Relaxed point defects in Fe7Ni2 (P-3m1)

Each is one defect in a periodic cell, named by the atoms that it adds and removes. Nearby atoms may have rearranged, and its site needn't be the most stable one. Unless it was free, the lattice is the bulk crystal's, which may come from another functional.

One interstitial Ne atom (Fe63NeNi18, net moment 192.5 μB), relaxed in r2SCAN with the lattice free:
82
Lattice="6.1146 3.5138 -7.4495 0.028 7.0251 7.471 6.1153 -3.4821 7.4651" pbc="T T T"
Fe 6.077 3.494 -4.986
Fe 8.142 2.317 -4.169
Fe 4.065 2.335 -4.144
Fe 6.104 5.862 -4.145
Fe 6.09 3.502 -2.474
Ni 4.05 2.323 -1.66
Ni 8.163 2.349 -1.673
Ni 6.045 5.85 -1.632
Fe 2.03 1.183 -0.858
Fe 6.1 1.138 -0.833
Fe 10.185 1.207 -0.81
Fe 4.037 4.682 -0.821
Fe 6.121 8.197 -0.816
Fe 7.845 4.356 -0.296
Fe 5.875 3.385 0.013
Fe 2.055 3.492 0.004
Fe 8.127 7.082 0.073
Fe 3.993 2.283 0.845
Fe 6.105 5.827 0.84
Fe 8.127 2.318 0.857
Ni 1.994 1.144 1.574
Ni 6.092 1.167 1.639
Ni 10.191 1.196 1.657
Ni 4.076 4.671 1.651
Ni 6.115 8.188 1.654
Ni 8.307 4.791 1.842
Fe 6.172 3.541 2.445
Fe 4.074 0.009 2.475
Fe 8.155 0.039 2.479
Fe 2.05 3.508 2.474
Fe 10.23 3.54 2.508
Fe 4.107 7.017 2.491
Fe 8.178 7.066 2.517
Fe 6.126 -1.142 3.303
Fe 4.126 2.356 3.305
Fe 8.193 2.387 3.338
Fe 2.062 5.877 3.297
Fe 6.164 5.868 3.328
Fe 10.227 5.922 3.338
Fe 1.938 1.067 3.9
Fe 6.17 1.198 4.11
Fe 10.196 1.194 4.14
Fe 4.134 4.698 4.13
Fe 6.135 8.199 4.145
Fe 8.245 4.751 4.202
Fe 4.14 -0.009 4.935
Fe 6.284 3.613 4.914
Fe 1.951 3.79 4.873
Fe 8.169 0.031 4.965
Fe 10.217 3.548 4.99
Fe 4.108 7.028 4.966
Fe 8.185 7.059 4.993
Ne 2.603 1.935 5.683
Ni 6.13 -1.142 5.799
Ni 8.198 2.379 5.819
Ni 4.607 2.479 5.811
Ni 2.067 5.926 5.821
Ni 6.152 5.87 5.823
Ni 10.22 5.896 5.824
Fe 4.092 4.682 6.646
Fe 6.213 1.153 6.673
Fe 8.201 4.722 6.665
Fe 4.111 0.005 7.472
Fe 10.207 3.549 7.481
Fe 6.204 3.566 7.49
Fe 4.091 7.019 7.456
Fe 8.184 7.032 7.469
Fe 6.107 -1.144 8.27
Fe 4.134 2.39 8.257
Fe 8.183 2.374 8.291
Fe 2.048 5.847 8.266
Fe 6.147 5.869 8.288
Fe 10.216 5.885 8.29
Ni 6.137 1.213 9.111
Ni 4.114 4.708 9.109
Ni 8.195 4.717 9.126
Fe 6.152 3.555 9.95
Fe 6.079 1.246 11.584
Fe 4.111 4.715 11.604
Fe 8.18 4.72 11.6
Fe 6.136 3.561 12.432
Fe 6.129 3.546 14.915
